Relaxed structures from a DFT study of these cases:
- HfCl4 adsorbed on a full inhibitor layer of butanoic acid (bound by nPrCOOH → C4H7O2* + ½ H2; 6.3 per nm²) on bare Ru(0001)
- the reaction HfCl4 → HfCl3* + Cl* at a full inhibitor layer of butanoic acid (bound by nPrCOOH → C4H7O2* + ½ H2; 6.3 per nm²) on bare Ru(0001)
- the reaction [C4H7O2]* + HfCl4 → Cl* + [C4H7O2]HfCl3* at a full inhibitor layer of butanoic acid (bound by nPrCOOH → C4H7O2* + ½ H2; 6.3 per nm²) on bare Ru(0001)
- HfCl4 adsorbed on a full inhibitor layer of butanoic acid (bound by nPrCOOH → C4H7O2* + ½ H2; 6.3 per nm²), less one molecule per cell, on bare Ru(0001)
- the reaction HfCl4 → HfCl3* + Cl* at a full inhibitor layer of butanoic acid (bound by nPrCOOH → C4H7O2* + ½ H2; 6.3 per nm²), less one molecule per cell, on bare Ru(0001)
- the reaction [C4H7O2]* + HfCl4 → Cl* + [C4H7O2]HfCl3* at a full inhibitor layer of butanoic acid (bound by nPrCOOH → C4H7O2* + ½ H2; 6.3 per nm²), less one molecule per cell, on bare Ru(0001)

They can include metastable forms and reference structures, such as a clean host or a free molecule. Learned potentials proposed many of the starting structures, and made any amorphous part.

A slab (C36Cl4H63HfO18Ru100), relaxed in r2SCAN+rVV10 with the first 50 atoms held:
222
Lattice="13.485 0 0 -6.7425 11.6784 0 0 0 30" pbc="T T F"
Ru 0 1.557 6
Ru 2.697 1.557 6
Ru 5.394 1.557 6
Ru 8.091 1.557 6
Ru 10.788 1.557 6
Ru -1.349 3.893 6
Ru 1.348 3.893 6
Ru 4.045 3.893 6
Ru 6.742 3.893 6
Ru 9.439 3.893 6
Ru -2.697 6.229 6
Ru 0 6.229 6
Ru 2.697 6.229 6
Ru 5.394 6.229 6
Ru 8.091 6.229 6
Ru -4.046 8.564 6
Ru -1.349 8.564 6
Ru 1.348 8.564 6
Ru 4.045 8.564 6
Ru 6.742 8.564 6
Ru -5.394 10.9 6
Ru -2.697 10.9 6
Ru 0 10.9 6
Ru 2.697 10.9 6
Ru 5.394 10.9 6
Ru 1.348 0.779 8.126
Ru 4.045 0.779 8.126
Ru 6.742 0.779 8.126
Ru 9.439 0.779 8.126
Ru 12.136 0.779 8.126
Ru 0 3.114 8.126
Ru 2.697 3.114 8.126
Ru 5.394 3.114 8.126
Ru 8.091 3.114 8.126
Ru 10.788 3.114 8.126
Ru -1.349 5.45 8.126
Ru 1.348 5.45 8.126
Ru 4.045 5.45 8.126
Ru 6.742 5.45 8.126
Ru 9.439 5.45 8.126
Ru -2.697 7.786 8.126
Ru 0 7.786 8.126
Ru 2.697 7.786 8.126
Ru 5.394 7.786 8.126
Ru 8.091 7.786 8.126
Ru -4.046 10.121 8.126
Ru -1.349 10.121 8.126
Ru 1.348 10.121 8.126
Ru 4.045 10.121 8.126
Ru 6.742 10.121 8.126
Ru 2.685 1.553 10.247
Ru 5.398 1.556 10.215
Ru 10.798 1.564 10.204
Ru 9.442 3.885 10.236
Ru 2.689 10.894 10.249
Ru 5.401 10.884 10.232
Ru 8.09 1.546 10.269
Ru 0.011 1.563 10.253
Ru -1.339 3.892 10.253
Ru 1.346 3.895 10.262
Ru 4.043 3.898 10.255
Ru 6.741 3.89 10.257
Ru -2.697 6.237 10.254
Ru 0.001 6.24 10.272
Ru 2.694 6.231 10.269
Ru 5.395 6.225 10.267
Ru 8.083 6.224 10.252
Ru 4.044 8.549 10.259
Ru -4.043 8.568 10.26
Ru -1.348 8.562 10.28
Ru 1.345 8.563 10.275
Ru 6.743 8.556 10.254
Ru -5.394 10.895 10.256
Ru -2.695 10.897 10.257
Ru 0.009 10.9 10.28
Ru 12.122 0.771 12.239
Ru 9.428 5.439 12.243
Ru 1.327 0.76 12.308
Ru 4.062 0.801 12.255
Ru 9.428 0.764 12.268
Ru -0.007 3.118 12.299
Ru 2.705 3.105 12.288
Ru 5.404 3.089 12.263
Ru 8.13 3.122 12.308
Ru 10.764 3.109 12.271
Ru 1.312 5.442 12.319
Ru 4.04 5.403 12.313
Ru 6.758 5.44 12.31
Ru -1.391 5.463 12.276
Ru -2.701 7.758 12.332
Ru 0.033 7.835 12.342
Ru 2.717 7.787 12.309
Ru 5.367 7.79 12.313
Ru 8.083 7.753 12.292
Ru -4.024 10.122 12.296
Ru -1.381 10.137 12.322
Ru 1.35 10.15 12.342
Ru 4.059 10.13 12.253
Ru 6.759 10.121 12.293
Ru 6.751 0.782 12.361
Cl 5.36 1.566 14.18
O -0.023 3.286 14.342
O -1.756 5.452 14.309
O 8.005 7.533 14.339
O 6.837 10.282 14.349
Cl 4.211 11.469 14.272
O 1.099 0.613 14.374
O 2.865 3.15 14.356
O 4.015 5.079 14.393
O 1.055 5.26 14.389
O 6.972 5.541 14.383
O 2.905 7.819 14.374
O 5.144 7.795 14.4
O 0.208 8.217 14.425
O -3.866 10.141 14.353
O -1.632 10.224 14.437
Cl 9.531 2.992 14.457
O -2.711 7.467 14.473
O 1.209 10.212 14.696
Hf 8.57 0.561 14.945
C 0.443 4.298 14.939
C 7.432 6.582 14.941
C -6.218 11.317 14.938
C 3.463 4.089 14.953
C -2.38 6.352 14.954
C 4.019 7.732 14.967
C -2.775 10.215 14.979
C 0.596 9.136 15.15
H 3.126 0.722 16.247
O 7.416 1.599 16.192
H 9.715 5.395 16.165
H 5.62 4.518 16.312
C -2.811 5.903 16.329
H -0.519 1.687 16.375
C 0.294 4.315 16.436
C 7.317 6.699 16.435
H 6.455 8.64 16.394
C -6.459 11.395 16.424
C 3.538 4.01 16.452
C 3.949 7.603 16.463
H 8.171 8.65 16.514
C -2.878 10.39 16.469
H 4.84 0.629 16.596
H -2.144 5.097 16.626
H 1.372 6.134 16.634
C 0.381 8.966 16.625
H 2.998 9.514 16.636
H 6.095 10.863 16.627
H -0.675 3.874 16.679
H 6.428 6.153 16.746
H 3.076 6.989 16.689
H -0.568 8.435 16.705
H 1.174 1.617 16.796
H 2.966 3.144 16.787
H 1.028 3.612 16.831
H 3.059 4.909 16.846
H -0.337 6.324 16.777
H 4.831 7.088 16.834
H -3.81 9.931 16.797
C 3.87 0.195 16.854
H 5.312 2.906 16.881
H 8.14 6.147 16.89
C 7.283 8.143 16.897
H -5.666 10.828 16.922
Cl 10.009 0.558 16.965
C 0.211 1.129 16.966
C 4.969 3.939 16.968
H 1.14 8.249 16.955
H 4.694 9.556 16.991
H -2.059 9.87 16.96
O 8.091 3.549 17.07
C 0.485 5.674 17.07
C 3.791 8.961 17.138
H -0.246 10.967 17.115
C 7.69 2.421 17.226
H -3.679 7.674 17.193
C -2.934 6.921 17.449
C 0.393 10.183 17.529
H -1.988 7.455 17.573
H 1.399 10.601 17.583
C 3.596 0.39 18.338
C -0.166 1.167 18.439
C 5.068 4.42 18.408
C 7.175 8.272 18.408
H 4.661 5.431 18.507
H 12.329 0.731 18.594
H 7.73 0.798 18.588
H 3.547 1.451 18.596
C 7.387 1.832 18.585
C 0.596 5.593 18.584
C 3.486 8.839 18.622
H -4.096 11.612 18.627
H 6.293 1.795 18.669
H 6.103 4.443 18.745
H 9.263 5.673 18.684
H 6.994 9.307 18.711
H -0.195 2.193 18.814
C -3.282 6.225 18.761
H 6.351 7.666 18.795
H 2.589 8.235 18.788
H 9.989 2.853 18.92
H 1.49 5.038 18.883
H 8.083 7.929 18.906
H -1.095 9.413 18.921
C -0.077 9.813 18.933
H -2.362 11.611 18.947
H -0.266 5.079 19.018
H -2.509 5.5 19.027
H 0.65 6.585 19.041
H 0.547 0.61 19.053
H 4.501 3.776 19.088
H 3.324 9.822 19.07
H 4.304 8.356 19.158
H 0.57 9.051 19.372
H -3.367 6.938 19.584
H -0.067 10.678 19.598
C 8 2.607 19.747
H 7.733 3.662 19.658
C 9.516 2.48 19.829
H 9.819 1.437 19.951
H 7.547 2.246 20.676
H 9.905 3.048 20.677

A slab (C36H63O18Ru100), relaxed in r2SCAN+rVV10 with the first 50 atoms held:
217
Lattice="13.485 0 0 -6.7425 11.6784 0 0 0 27.5" pbc="T T F"
Ru 0 1.557 6
Ru 2.697 1.557 6
Ru 5.394 1.557 6
Ru 8.091 1.557 6
Ru 10.788 1.557 6
Ru -1.349 3.893 6
Ru 1.348 3.893 6
Ru 4.045 3.893 6
Ru 6.742 3.893 6
Ru 9.439 3.893 6
Ru -2.697 6.229 6
Ru 0 6.229 6
Ru 2.697 6.229 6
Ru 5.394 6.229 6
Ru 8.091 6.229 6
Ru -4.046 8.564 6
Ru -1.349 8.564 6
Ru 1.348 8.564 6
Ru 4.045 8.564 6
Ru 6.742 8.564 6
Ru -5.394 10.9 6
Ru -2.697 10.9 6
Ru 0 10.9 6
Ru 2.697 10.9 6
Ru 5.394 10.9 6
Ru 1.348 0.779 8.126
Ru 4.045 0.779 8.126
Ru 6.742 0.779 8.126
Ru 9.439 0.779 8.126
Ru 12.136 0.779 8.126
Ru 0 3.114 8.126
Ru 2.697 3.114 8.126
Ru 5.394 3.114 8.126
Ru 8.091 3.114 8.126
Ru 10.788 3.114 8.126
Ru -1.349 5.45 8.126
Ru 1.348 5.45 8.126
Ru 4.045 5.45 8.126
Ru 6.742 5.45 8.126
Ru 9.439 5.45 8.126
Ru -2.697 7.786 8.126
Ru 0 7.786 8.126
Ru 2.697 7.786 8.126
Ru 5.394 7.786 8.126
Ru 8.091 7.786 8.126
Ru -4.046 10.121 8.126
Ru -1.349 10.121 8.126
Ru 1.348 10.121 8.126
Ru 4.045 10.121 8.126
Ru 6.742 10.121 8.126
Ru 0.003 1.562 10.246
Ru 5.398 1.553 10.243
Ru 8.089 1.557 10.237
Ru 6.736 3.891 10.245
Ru 4.043 8.565 10.247
Ru 2.693 1.559 10.251
Ru 10.786 1.567 10.254
Ru -1.344 3.88 10.271
Ru 1.351 3.882 10.269
Ru 4.044 3.891 10.255
Ru 9.443 3.888 10.259
Ru -2.696 6.231 10.26
Ru -0.002 6.23 10.261
Ru 2.699 6.23 10.255
Ru 5.397 6.23 10.258
Ru 8.088 6.228 10.253
Ru -4.042 8.571 10.257
Ru -1.346 8.562 10.272
Ru 1.346 8.564 10.266
Ru 6.745 8.57 10.258
Ru -5.399 10.9 10.265
Ru -2.7 10.902 10.254
Ru 0.008 10.899 10.254
Ru 2.697 10.901 10.252
Ru 5.393 10.897 10.259
Ru 9.455 0.742 12.263
Ru 1.337 0.775 12.31
Ru 4.074 0.8 12.262
Ru 6.736 0.786 12.274
Ru 12.088 0.772 12.265
Ru 0.01 3.113 12.331
Ru 2.753 3.096 12.323
Ru 5.416 3.071 12.259
Ru 8.088 3.1 12.298
Ru 10.759 3.09 12.339
Ru 1.337 5.436 12.292
Ru 4.059 5.413 12.297
Ru 9.434 5.445 12.255
Ru -1.377 5.459 12.288
Ru 6.767 5.452 12.299
Ru -2.699 7.756 12.323
Ru 0.022 7.812 12.328
Ru 2.726 7.779 12.3
Ru 5.37 7.805 12.298
Ru 8.089 7.772 12.288
Ru -4.026 10.125 12.3
Ru 1.35 10.133 12.313
Ru -1.377 10.158 12.302
Ru 4.037 10.166 12.272
Ru 6.727 10.152 12.318
O 1.226 5.28 14.332
O -1.609 5.525 14.337
O 7.999 7.625 14.34
O 1.191 0.659 14.379
O 10.441 2.745 14.448
O 8.209 2.993 14.368
O 3.155 3.127 14.417
O 0.115 3.326 14.401
O 4.161 5.138 14.363
O 7.015 5.609 14.372
O 2.931 7.766 14.37
O 5.171 7.874 14.372
O 0.133 8.067 14.399
O 1.228 10.033 14.386
O -3.853 10.124 14.365
O -1.615 10.282 14.381
O 6.712 10.451 14.4
O -2.708 7.475 14.454
C 9.279 2.618 14.935
C 0.654 4.331 14.941
C 7.443 6.662 14.93
C 4.046 7.867 14.948
C 3.761 4.099 14.961
C -2.252 6.419 14.964
C 0.638 9.076 14.966
C -2.743 10.233 14.951
C -6.183 11.418 14.969
H 4.816 10.113 15.946
H 6.208 4.231 15.996
H 3.078 10.064 16.02
H 3.151 0.749 16.14
H 4.889 0.719 16.217
H 9.68 0.99 16.218
H 8.033 1.635 16.311
C 9.086 1.911 16.256
H 5.718 2.585 16.279
H 9.991 5.458 16.317
C 4.106 4.008 16.425
C 0.686 4.409 16.445
C -2.562 6.036 16.392
C 7.298 6.768 16.428
C 4.023 8.181 16.416
H 6.634 8.789 16.425
C -2.765 10.468 16.429
H 1.845 6.196 16.487
H 8.339 8.622 16.541
C 0.544 9.133 16.469
C 3.98 9.711 16.525
C -6.252 11.485 16.475
H -0.193 1.818 16.561
C 5.573 3.611 16.631
H 0.143 6.463 16.646
H -0.133 11.166 16.622
C 3.99 0.299 16.675
H 1.521 1.661 16.744
H 11.446 3.133 16.693
H -1.806 5.316 16.696
H 6.338 6.319 16.692
H -0.375 8.617 16.745
H 1.472 3.726 16.776
H -0.24 3.994 16.84
H 6.314 10.996 16.8
H 3.454 3.281 16.911
H 3.931 4.992 16.874
H 8.058 6.129 16.895
H 3.145 7.734 16.882
H 4.911 7.789 16.906
C 7.407 8.2 16.919
H 1.354 8.512 16.863
H -3.665 10.027 16.857
H -1.902 9.999 16.896
H -5.435 10.866 16.858
H 1.568 10.972 16.911
C 0.573 1.21 17.04
C 0.949 5.805 16.973
C 0.599 10.514 17.103
H -3.509 7.803 17.166
H 9.062 3.73 17.415
C -2.711 7.116 17.444
C 9.494 2.726 17.483
H -1.796 7.709 17.493
C 11 2.791 17.627
H 11.393 1.795 17.829
C 4.027 10.197 17.965
H 3.896 11.281 18.025
C 5.974 3.737 18.094
C 3.941 0.615 18.163
H 7.008 3.431 18.25
H 3.676 1.656 18.352
H 9.052 2.261 18.37
H 11.314 3.45 18.44
H 5.881 4.773 18.436
C 7.316 8.316 18.431
H 4.98 9.947 18.437
C 1.089 5.827 18.487
H 4.901 0.421 18.642
C 0.42 1.231 18.553
H 3.236 9.737 18.562
C 0.354 10.433 18.604
H 5.345 3.123 18.741
H -3.547 11.671 18.664
H 1.946 5.23 18.813
H 9.602 5.898 18.817
C -2.972 6.505 18.815
H 6.374 7.907 18.81
H 7.373 9.359 18.755
H -0.639 10.032 18.828
H 12.957 0.786 18.864
H 0.45 2.252 18.943
H 1.227 6.843 18.865
H 8.125 7.772 18.922
H 1.216 0.667 19.043
H 0.202 5.413 18.975
H -2.147 5.853 19.111
H 1.08 9.773 19.086
H 0.432 11.414 19.078
H -3.079 7.272 19.584

A slab (C36H63O18Ru100), relaxed in r2SCAN+rVV10 with the first 50 atoms held:
217
Lattice="13.485 0 0 -6.7425 11.6784 0 0 0 27.5" pbc="T T F"
Ru 0 1.557 6
Ru 2.697 1.557 6
Ru 5.394 1.557 6
Ru 8.091 1.557 6
Ru 10.788 1.557 6
Ru -1.349 3.893 6
Ru 1.348 3.893 6
Ru 4.045 3.893 6
Ru 6.742 3.893 6
Ru 9.439 3.893 6
Ru -2.697 6.229 6
Ru 0 6.229 6
Ru 2.697 6.229 6
Ru 5.394 6.229 6
Ru 8.091 6.229 6
Ru -4.046 8.564 6
Ru -1.349 8.564 6
Ru 1.348 8.564 6
Ru 4.045 8.564 6
Ru 6.742 8.564 6
Ru -5.394 10.9 6
Ru -2.697 10.9 6
Ru 0 10.9 6
Ru 2.697 10.9 6
Ru 5.394 10.9 6
Ru 1.348 0.779 8.126
Ru 4.045 0.779 8.126
Ru 6.742 0.779 8.126
Ru 9.439 0.779 8.126
Ru 12.136 0.779 8.126
Ru 0 3.114 8.126
Ru 2.697 3.114 8.126
Ru 5.394 3.114 8.126
Ru 8.091 3.114 8.126
Ru 10.788 3.114 8.126
Ru -1.349 5.45 8.126
Ru 1.348 5.45 8.126
Ru 4.045 5.45 8.126
Ru 6.742 5.45 8.126
Ru 9.439 5.45 8.126
Ru -2.697 7.786 8.126
Ru 0 7.786 8.126
Ru 2.697 7.786 8.126
Ru 5.394 7.786 8.126
Ru 8.091 7.786 8.126
Ru -4.046 10.121 8.126
Ru -1.349 10.121 8.126
Ru 1.348 10.121 8.126
Ru 4.045 10.121 8.126
Ru 6.742 10.121 8.126
Ru 9.435 3.896 10.249
Ru -2.702 6.231 10.249
Ru -4.043 8.568 10.235
Ru -1.339 8.554 10.243
Ru 4.04 8.577 10.248
Ru 6.735 8.566 10.241
Ru -5.396 10.9 10.248
Ru 0 1.554 10.25
Ru 2.702 1.565 10.266
Ru 5.397 1.556 10.277
Ru 8.09 1.559 10.262
Ru 10.787 1.556 10.251
Ru -1.343 3.891 10.256
Ru 1.351 3.888 10.271
Ru 4.047 3.891 10.26
Ru 6.748 3.901 10.278
Ru 0.008 6.217 10.26
Ru 2.695 6.226 10.263
Ru 5.398 6.225 10.28
Ru 8.078 6.219 10.259
Ru 1.35 8.564 10.253
Ru -2.695 10.909 10.253
Ru 0.003 10.9 10.259
Ru 2.694 10.905 10.255
Ru 5.391 10.897 10.253
Ru -4.044 10.105 12.247
Ru 4.055 0.735 12.329
Ru 1.339 0.761 12.292
Ru 6.779 0.786 12.318
Ru 9.477 0.78 12.274
Ru 12.1 0.795 12.271
Ru -0.012 3.103 12.319
Ru 2.733 3.105 12.324
Ru 5.384 3.132 12.315
Ru 8.116 3.088 12.319
Ru 10.795 3.066 12.262
Ru 1.344 5.426 12.332
Ru -1.394 5.462 12.298
Ru 4.035 5.477 12.277
Ru 9.446 5.45 12.286
Ru -2.699 7.8 12.257
Ru 0.016 7.781 12.293
Ru 2.727 7.763 12.274
Ru 5.337 7.8 12.29
Ru 8.102 7.789 12.26
Ru -1.376 10.108 12.266
Ru 1.344 10.098 12.316
Ru 4.046 10.112 12.311
Ru 6.758 10.135 12.299
Ru 6.733 5.499 12.364
O 4.208 9.302 14.207
O 1.287 0.566 14.347
O 9.587 5.356 14.346
O 8.141 7.748 14.282
O 0.147 7.889 14.336
O -1.643 10.065 14.3
O 4.116 0.399 14.443
O 6.983 0.915 14.4
O 8.114 2.858 14.392
O 2.983 3.16 14.412
O 0.09 3.256 14.379
O 5.216 3.311 14.389
O 1.179 5.227 14.403
O -1.661 5.433 14.386
O 1.277 9.83 14.401
O 6.912 10.3 14.385
O 6.717 6.023 14.498
H 11.024 0.137 14.607
C 4.084 3.506 14.928
C -2.779 5.082 14.867
C 0.713 8.842 14.948
C -5.969 11.259 14.947
C 7.562 1.883 14.976
C 0.623 4.244 14.968
C 7.387 6.985 14.967
C -2.14 11.036 14.951
C 4.285 9.85 15.404
H 2.784 11.331 15.352
C 3.871 11.308 15.497
H -1.907 3.584 16.039
H 9.819 3.561 15.979
C 10.688 4.21 16.089
H 3.233 5.042 16.061
C 4.062 4.34 16.19
H 4.982 4.921 16.172
C 7.367 7.4 16.415
H 7.141 8.47 16.378
C 0.739 8.697 16.443
O 4.632 9.209 16.386
C -2.132 10.824 16.442
C -5.831 11.242 16.446
H 10.88 1.461 16.534
C 7.663 1.842 16.477
C 0.624 4.192 16.472
H 0.076 1.523 16.632
H 1.792 1.499 16.582
H 1.379 7.833 16.629
C 11.07 0.401 16.732
H 8.682 1.519 16.714
H 1.478 3.569 16.738
H -0.051 6.188 16.743
H -0.265 8.386 16.748
H -2.871 10.041 16.658
H -1.168 10.377 16.68
H -4.897 10.717 16.681
H 12.148 0.309 16.785
H 6.998 1.062 16.845
H -0.25 3.636 16.804
H 6.458 3.587 16.754
H 8.406 7.326 16.762
H 5.029 1.17 16.879
H 8.15 3.892 16.919
H 1.67 5.99 16.915
H 6.849 10.632 16.865
C 0.938 0.976 17.013
H 5.403 6.822 16.994
H 0.763 10.785 16.971
H 3.368 0.75 17.113
H 2.308 9.98 17.063
C 7.374 3.168 17.169
C 0.711 5.532 17.165
C 4.379 0.386 17.269
C 1.249 9.854 17.268
C 10.626 4.942 17.427
C 6.419 6.733 17.382
C 3.929 3.63 17.538
H 9.684 5.496 17.494
H -2.056 5.681 17.487
H 6.656 5.671 17.471
H 4.725 2.899 17.644
H 2.999 3.059 17.586
C 10.516 0.043 18.106
H 9.441 0.209 18.181
H 3.974 10.678 18.354
C 0.954 1.007 18.531
H 9.935 3.199 18.503
H -1.808 3.404 18.542
C 10.727 3.944 18.573
H 3.36 5.473 18.554
H 6.212 8.467 18.647
C 4.641 0.153 18.748
C 7.258 2.994 18.678
C 4.012 4.609 18.701
C 0.565 5.428 18.676
C 6.499 7.417 18.741
H 5.027 4.985 18.813
C 1.052 9.582 18.753
H 0.068 0.517 18.941
H 1.829 0.492 18.934
H 10.993 0.672 18.863
H 0.969 2.034 18.907
H 6.362 2.429 18.944
H -1.053 11.583 18.931
H -0.431 5.091 18.96
H 0.001 9.389 18.986
H 8.11 2.445 19.084
H 1.281 4.719 19.096
H 7.515 7.377 19.146
H 1.625 8.704 19.06
H -2.704 11.002 19.129
H 7.21 3.956 19.191
H 0.737 6.394 19.156
H 4.397 1.037 19.342
H 1.382 10.421 19.368
H 10.648 4.431 19.547
H 5.832 6.956 19.471
H 3.73 4.128 19.64

A slab (C36Cl4H63HfO18Ru100), relaxed in r2SCAN+rVV10 with the first 50 atoms held:
222
Lattice="13.485 0 0 -6.7425 11.6784 0 0 0 30" pbc="T T F"
Ru 0 1.557 6
Ru 2.697 1.557 6
Ru 5.394 1.557 6
Ru 8.091 1.557 6
Ru 10.788 1.557 6
Ru -1.349 3.893 6
Ru 1.348 3.893 6
Ru 4.045 3.893 6
Ru 6.742 3.893 6
Ru 9.439 3.893 6
Ru -2.697 6.229 6
Ru 0 6.229 6
Ru 2.697 6.229 6
Ru 5.394 6.229 6
Ru 8.091 6.229 6
Ru -4.046 8.564 6
Ru -1.349 8.564 6
Ru 1.348 8.564 6
Ru 4.045 8.564 6
Ru 6.742 8.564 6
Ru -5.394 10.9 6
Ru -2.697 10.9 6
Ru 0 10.9 6
Ru 2.697 10.9 6
Ru 5.394 10.9 6
Ru 1.348 0.779 8.126
Ru 4.045 0.779 8.126
Ru 6.742 0.779 8.126
Ru 9.439 0.779 8.126
Ru 12.136 0.779 8.126
Ru 0 3.114 8.126
Ru 2.697 3.114 8.126
Ru 5.394 3.114 8.126
Ru 8.091 3.114 8.126
Ru 10.788 3.114 8.126
Ru -1.349 5.45 8.126
Ru 1.348 5.45 8.126
Ru 4.045 5.45 8.126
Ru 6.742 5.45 8.126
Ru 9.439 5.45 8.126
Ru -2.697 7.786 8.126
Ru 0 7.786 8.126
Ru 2.697 7.786 8.126
Ru 5.394 7.786 8.126
Ru 8.091 7.786 8.126
Ru -4.046 10.121 8.126
Ru -1.349 10.121 8.126
Ru 1.348 10.121 8.126
Ru 4.045 10.121 8.126
Ru 6.742 10.121 8.126
Ru -0.003 1.553 10.24
Ru 5.4 6.226 10.239
Ru 4.045 8.567 10.244
Ru -5.395 10.898 10.248
Ru 2.705 1.565 10.254
Ru 5.4 1.554 10.274
Ru 8.092 1.562 10.266
Ru 10.79 1.562 10.251
Ru -1.35 3.898 10.26
Ru 1.347 3.891 10.259
Ru 4.047 3.892 10.26
Ru 6.759 3.888 10.272
Ru 9.437 3.896 10.254
Ru -2.703 6.231 10.26
Ru 0 6.219 10.265
Ru 2.686 6.225 10.255
Ru 8.084 6.23 10.264
Ru -4.05 8.563 10.25
Ru -1.341 8.552 10.252
Ru 1.346 8.567 10.259
Ru 6.738 8.571 10.261
Ru -2.697 10.907 10.256
Ru 0.006 10.898 10.264
Ru 2.694 10.899 10.256
Ru 5.391 10.898 10.251
Ru 4.055 0.74 12.325
Ru 1.349 0.779 12.276
Ru 6.787 0.792 12.319
Ru 9.477 0.775 12.27
Ru 12.108 0.806 12.259
Ru -0.02 3.107 12.298
Ru 2.732 3.107 12.295
Ru 5.384 3.116 12.319
Ru 8.125 3.089 12.342
Ru 10.795 3.08 12.271
Ru 1.336 5.424 12.321
Ru -1.403 5.467 12.33
Ru 4.063 5.479 12.278
Ru 6.722 5.461 12.296
Ru 9.435 5.458 12.292
Ru -2.699 7.801 12.264
Ru 0.02 7.784 12.31
Ru 2.701 7.773 12.259
Ru 5.39 7.757 12.276
Ru 8.106 7.827 12.321
Ru -4.044 10.116 12.251
Ru -1.379 10.114 12.268
Ru 1.351 10.1 12.327
Ru 4.046 10.089 12.301
Ru 6.745 10.167 12.301
H 10.278 0.156 14.272
O 1.32 0.679 14.342
O 2.944 3.109 14.333
O 0.042 3.264 14.339
O 9.534 5.496 14.335
Cl 5.378 6.251 14.258
O 4.205 9.481 14.338
O -1.683 10.077 14.303
O 4.151 0.447 14.448
O 7.018 0.92 14.381
O 5.182 3.203 14.426
O 1.17 5.213 14.378
O 0.173 7.913 14.364
O 8.657 8.166 14.404
O 1.3 9.854 14.436
O 6.772 10.525 14.367
O 8.161 2.853 14.46
O -1.713 5.495 14.472
C 4.036 3.284 14.95
C 0.595 4.237 14.935
C -6.047 11.442 14.936
C 7.602 1.862 15.003
C -2.863 5.364 14.976
C 0.74 8.86 14.984
C -2.06 11.107 14.953
C 4.273 10.209 15.349
C 3.668 11.575 15.338
H 12.105 1.191 15.616
C 8.322 8.211 15.6
H 10.55 1.945 15.723
H 2.658 11.418 15.721
C 11.103 1.052 16.034
O 7.093 8.275 15.983
H -3.127 8.154 16.173
H 10.645 3.812 16.322
H 3.277 4.607 16.348
C 3.861 3.684 16.388
C 0.577 4.16 16.428
C 10.414 4.882 16.39
O 4.766 9.762 16.448
C -1.758 11.007 16.42
C -5.948 11.391 16.433
C 7.633 1.67 16.501
C 0.755 8.696 16.484
H -0.667 11.051 16.454
H 1.853 1.53 16.62
H 9.34 4.942 16.559
H 1.264 7.749 16.648
H -5.092 10.745 16.638
H 8.209 0.758 16.669
H 1.316 3.408 16.691
H -0.386 3.736 16.723
H 1.82 5.838 16.725
C -4.103 8.076 16.661
H -2.005 9.991 16.738
H 6.616 1.399 16.784
H 0.14 1.686 16.842
H 3.205 2.938 16.843
H -0.284 8.518 16.783
H 6.658 10.886 16.827
H 5.63 4.77 16.913
H 0.135 6.184 16.906
H 4.669 1.354 17.011
H 9.253 7.036 16.976
C 0.991 1.058 17.093
H 5.76 3.047 17.097
C 0.897 5.445 17.143
H 1.021 10.733 17.135
H 7.733 3.718 17.176
C 5.087 3.884 17.244
H 2.479 9.765 17.173
H 3.309 0.323 17.301
H 9.241 2.843 17.272
C 4.394 0.357 17.353
C 8.17 2.748 17.419
C 1.407 9.742 17.365
H -1.28 5.164 17.53
Cl 3.757 7.092 17.486
Hf 5.757 8.288 17.491
C 11.14 0.964 17.553
C -2.316 5.453 17.579
H -2.323 6.541 17.565
H -3.835 9.949 17.704
H 11.753 0.137 17.903
C -4.196 8.944 17.916
H 10.138 0.81 17.959
H 11.537 1.885 17.989
H 8.245 9.061 18.222
Cl 7.003 6.49 18.499
C 1.143 0.993 18.606
C 1.036 5.246 18.644
C 4.716 3.992 18.716
C 4.863 0.128 18.783
H 5.953 0.167 18.85
C 1.176 9.44 18.84
H 1.949 0.322 18.912
C 7.898 2.391 18.875
H 1.852 4.556 18.867
H 4.075 4.854 18.9
C 10.583 4.936 18.887
H -2.357 8.309 18.895
H 1.363 1.983 19.014
H 4.177 3.097 19.043
H 10.681 3.849 18.956
H 9.52 5.174 18.974
H 0.23 0.632 19.08
H 8.365 1.438 19.143
H 6.829 2.292 19.064
H 0.126 4.826 19.083
C -3.428 8.39 19.106
H 1.622 8.481 19.112
H 0.109 9.395 19.073
H -2.188 10.824 19.146
H 1.25 6.186 19.157
H 5.598 4.108 19.345
H -3.798 7.404 19.383
Cl 5.822 9.635 19.416
H 4.461 0.877 19.467
H 1.626 10.205 19.476
H 8.285 3.154 19.551
H -2.386 5.369 19.746
H -3.548 9.046 19.969
